Relaxed structures from a DFT study of Cl at the Σ5 (210)[001] symmetric tilt grain boundary in fcc Rh

They can include metastable forms and reference structures, such as a clean host or a free molecule. Learned potentials proposed many of the starting structures, and made any amorphous part.

A bicrystal and its third vector (ClRh149), relaxed in r2SCAN:
150
Lattice="9.5015 -4.2492 0.0049 0 8.4984 -0.0094 0.0005 -0.0291 26.2554" pbc="T T T"
Rh 0.951 2.625 1.148
Rh 4.752 2.624 1.147
Rh 8.554 2.623 1.145
Rh 2.85 6.873 1.145
Rh 6.651 -1.626 1.156
Rh 8.554 -3.358 1.797
Rh 2.849 0.891 1.788
Rh 6.652 0.89 1.786
Rh 0.951 5.14 1.783
Rh 4.751 5.139 1.786
Rh 4.751 -0.808 2.704
Rh 8.552 -0.811 2.705
Rh 2.851 3.438 2.7
Rh 6.652 3.441 2.694
Rh 0.951 7.686 2.693
Rh 6.65 -2.527 3.589
Rh 0.951 1.716 3.576
Rh 4.753 1.722 3.579
Rh 8.553 1.719 3.575
Rh 2.85 5.968 3.575
Rh 2.851 0.039 4.378
Rh 6.653 0.038 4.377
Rh 0.951 4.282 4.381
Rh 4.75 4.287 4.377
Rh 8.552 4.288 4.378
Rh 6.654 2.583 5.245
Rh 0.951 6.835 5.245
Rh 4.749 -1.666 5.255
Rh 8.549 -1.671 5.257
Rh 2.854 2.578 5.252
Rh 0.951 0.888 6.135
Rh 4.749 0.892 6.124
Rh 8.553 0.889 6.117
Rh 2.85 5.138 6.117
Rh 6.654 5.142 6.124
Rh 2.85 -0.796 6.917
Rh 6.639 -0.793 6.928
Rh 0.951 3.451 6.915
Rh 4.764 3.456 6.918
Rh 8.553 3.453 6.908
Rh 8.556 -2.502 7.815
Rh 2.847 1.747 7.806
Rh 6.654 1.756 7.792
Rh 0.951 6.002 7.78
Rh 4.749 6.005 7.792
Rh 8.543 0.057 8.641
Rh 2.86 4.306 8.641
Rh 4.756 0.048 8.656
Rh 0.951 0.054 8.699
Rh 6.647 4.298 8.656
Rh 0.951 2.623 9.439
Rh 6.654 -1.641 9.467
Rh 4.749 2.608 9.458
Rh 8.555 2.62 9.458
Rh 2.848 6.869 9.458
Rh 6.658 0.885 10.34
Rh 4.745 5.135 10.339
Rh 0.951 5.157 10.322
Rh 8.547 -3.396 10.377
Rh 2.856 0.853 10.367
Rh 8.494 -0.801 11.211
Rh 2.909 3.449 11.206
Rh 0.951 7.67 11.242
Rh 4.764 -0.825 11.262
Rh 6.638 3.424 11.253
Rh 6.649 -2.546 11.916
Rh 4.754 1.703 11.907
Rh 8.532 1.748 11.906
Rh 2.871 5.997 11.907
Cl 0.951 2.391 12.099
Rh 2.903 -0.111 13.147
Rh 6.639 -0.04 13.121
Rh 8.499 4.138 13.137
Rh 4.764 4.21 13.112
Rh 0.951 4.469 13.151
Rh 0.95 1.525 14.184
Rh 6.653 -2.667 14.287
Rh 4.75 1.582 14.277
Rh 8.522 1.588 14.296
Rh 2.881 5.837 14.296
Rh 4.769 -0.934 14.946
Rh 8.546 -0.935 14.935
Rh 2.857 3.315 14.93
Rh 6.634 3.315 14.936
Rh 0.95 7.549 14.921
Rh 8.555 -3.498 15.817
Rh 2.848 0.751 15.807
Rh 6.647 0.771 15.843
Rh 0.95 5.023 15.841
Rh 4.755 5.02 15.843
Rh 6.657 -1.768 16.719
Rh 0.95 2.462 16.672
Rh 4.746 2.481 16.709
Rh 8.549 2.481 16.723
Rh 2.854 6.73 16.723
Rh 0.95 -0.087 17.515
Rh 4.749 -0.086 17.525
Rh 8.554 -0.089 17.514
Rh 2.849 4.16 17.509
Rh 6.654 4.163 17.516
Rh 8.555 -2.635 18.381
Rh 2.848 1.614 18.372
Rh 6.649 1.619 18.386
Rh 0.95 5.867 18.382
Rh 4.753 5.868 18.386
Rh 0.95 3.302 19.236
Rh 2.85 -0.938 19.274
Rh 6.65 -0.937 19.268
Rh 4.752 3.312 19.258
Rh 8.553 3.311 19.264
Rh 0.95 0.746 20.042
Rh 4.748 0.748 20.045
Rh 8.554 0.744 20.042
Rh 2.848 4.994 20.042
Rh 6.654 4.997 20.045
Rh 4.751 -1.804 20.939
Rh 8.553 -1.805 20.929
Rh 2.849 2.444 20.924
Rh 6.651 2.446 20.929
Rh 0.95 6.696 20.932
Rh 2.85 -0.101 21.809
Rh 6.651 -0.101 21.805
Rh 0.95 4.145 21.79
Rh 4.751 4.148 21.796
Rh 8.552 4.148 21.8
Rh 6.652 -2.666 22.601
Rh 0.95 1.582 22.591
Rh 4.751 1.583 22.592
Rh 8.551 1.58 22.59
Rh 2.851 5.829 22.59
Rh 4.751 -0.941 23.49
Rh 8.551 -0.943 23.481
Rh 2.851 3.306 23.476
Rh 6.651 3.309 23.481
Rh 0.95 7.557 23.482
Rh 8.553 -3.487 24.396
Rh 2.85 0.763 24.387
Rh 6.651 0.762 24.384
Rh 0.951 5.011 24.376
Rh 4.752 5.011 24.384
Rh 6.653 -1.774 25.044
Rh 0.95 2.477 25.034
Rh 4.749 2.476 25.035
Rh 8.551 2.474 25.033
Rh 2.851 6.723 25.033
Rh 0.951 -0.042 26.221
Rh 4.751 -0.043 26.225
Rh 8.554 -0.042 26.222
Rh 2.85 4.207 26.222
Rh 6.652 4.206 26.225

A bicrystal and its third vector (ClRh59), relaxed in r2SCAN:
60
Lattice="5.7009 -4.2492 -0.0073 1.9003 4.2492 0.0046 -0.0094 0.0325 26.2911" pbc="T T T"
Rh 2.85 -1.591 1.14
Rh 6.654 -1.586 1.139
Rh 4.753 -3.33 1.781
Rh 2.85 0.918 1.781
Rh 4.751 -0.78 2.683
Rh 2.853 3.468 2.697
Rh 0.945 1.749 3.566
Rh 4.758 1.751 3.568
Rh 2.849 0.071 4.375
Rh 6.655 0.062 4.387
Rh 4.751 -1.635 5.235
Rh 2.851 2.614 5.248
Rh 0.955 0.92 6.117
Rh 4.748 0.932 6.103
Rh 2.864 -0.761 6.913
Rh 6.642 -0.761 6.911
Rh 4.751 -2.473 7.788
Rh 2.854 1.788 7.791
Rh 4.751 0.086 8.621
Rh 0.955 0.089 8.667
Rh 6.655 -1.616 9.423
Rh 2.848 -1.596 9.465
Rh 4.733 -3.342 10.321
Rh 2.871 0.877 10.354
Rh 4.717 -0.791 11.214
Rh 2.893 3.487 11.199
Rh 4.745 1.748 11.918
Cl 6.697 -1.848 12.086
Rh 2.882 -0.059 13.17
Rh 6.575 0.151 13.237
Rh 0.944 1.645 14.239
Rh 4.719 1.696 14.315
Rh 4.722 -0.843 14.986
Rh 2.839 3.41 14.972
Rh 4.728 -3.396 15.868
Rh 2.835 0.868 15.86
Rh 2.832 -1.671 16.748
Rh 6.634 -1.687 16.718
Rh 0.933 0.009 17.54
Rh 4.732 0.007 17.547
Rh 4.732 -2.54 18.409
Rh 2.831 1.71 18.418
Rh 6.631 -0.851 19.272
Rh 2.833 -0.844 19.291
Rh 0.928 0.836 20.075
Rh 4.734 0.84 20.081
Rh 4.733 -1.71 20.958
Rh 2.829 2.537 20.962
Rh 2.83 -0.01 21.828
Rh 6.633 -0.011 21.82
Rh 0.929 1.673 22.623
Rh 4.732 1.674 22.624
Rh 4.731 -0.844 23.508
Rh 2.83 3.404 23.516
Rh 4.731 -3.391 24.414
Rh 2.83 0.858 24.423
Rh 2.832 -1.686 25.065
Rh 6.628 -1.687 25.064
Rh 0.928 0.085 26.264
Rh 4.736 0.088 26.265
